Relaxed structures from a DFT study of the aqueous cleavage of the Si-H bond of Si(OH)3-H by F⁻; 3 further explicit waters

They can include metastable forms and fragments. Learned potentials proposed many of the starting structures.

The reactants' complex (1 F, 10 H, 6 O and 1 Si atoms, charge -1, singlet), relaxed in B3LYP-D4 in a continuum of water:
18
pbc="F F F"
O -1.738 -1.334 0.485
Si -1.705 0.14 1.205
O -0.402 0.304 2.189
O -1.79 1.355 0.106
H -2.904 0.235 2.053
F 1.791 -0.143 -1.266
O 1.995 0.818 1.112
O -0.208 1.272 -2.051
O 0.486 -2.278 -0.669
H -0.905 -1.697 0.069
H 0.491 0.512 1.791
H -1.215 1.32 -0.709
H 2.143 1.771 1.03
H 1.953 0.474 0.17
H -0.633 0.793 -2.779
H 0.583 0.712 -1.792
H 1.024 -2.781 -0.04
H 1.036 -1.473 -0.905

The products' complex (1 F, 10 H, 6 O and 1 Si atoms, charge -1, singlet), relaxed in B3LYP-D4 in a continuum of water:
18
pbc="F F F"
O -0.371 1.888 2.034
Si -0.723 1.43 0.485
O -1.931 0.345 0.687
O 0.504 0.991 -0.403
H 0.834 -1.443 1.14
F -1.432 2.754 -0.176
O 2.93 0.81 0.645
O -2.083 -1.657 -1.137
O 0.418 -1.071 -2.002
H 0.367 2.505 2.15
H 1.071 -1.707 -1.674
H 0.926 -2.075 1.555
H 2.006 0.875 0.264
H 2.911 0.01 1.19
H -2.706 -1.47 -1.856
H -1.18 -1.532 -1.536
H 0.485 -0.275 -1.381
H -2.026 -0.378 0.014

An intermediate (1 F, 10 H, 6 O and 1 Si atoms, charge -1, singlet), relaxed in B3LYP-D4 in a continuum of water:
18
pbc="F F F"
O -0.403 1.23 -1.064
Si 0.868 0.088 -1.46
O -0.202 -1.23 -1.362
O 1.693 0.581 -0.064
H 1.129 0.694 -2.792
F 2.19 -1.049 -1.801
O -1.494 -1.679 1.013
O -1.259 2.088 1.382
O 0.384 -0.074 2.346
H -1.114 1.246 -1.72
H 0.225 -2.072 -1.579
H 2.553 0.144 0.019
H -1.091 -1.501 0.126
H -2.337 -1.201 1.003
H -0.774 1.449 1.943
H -0.983 1.812 0.472
H 0.904 0.169 1.547
H -0.289 -0.698 1.992

An intermediate (1 F, 10 H, 6 O and 1 Si atoms, charge -1, singlet), relaxed in B3LYP-D4 in a continuum of water:
18
pbc="F F F"
O -0.232 0.952 1.519
Si -1.445 -0.038 1.12
O -2.484 0.564 0.023
O -0.935 -1.52 0.682
H 1.922 0.562 0.639
F -2.376 -0.199 2.435
O -1.263 1.261 -2.252
O 1.703 -1.898 0.97
O 1.262 0.379 -1.773
H 0.728 0.79 1.128
H -2.085 0.849 -0.846
H 0.024 -1.749 0.835
H -1.215 2.223 -2.362
H -0.325 0.97 -2.094
H 1.899 -0.914 0.868
H 1.989 -2.118 1.87
H 1.536 0.46 -0.809
H 1.296 -0.574 -1.953
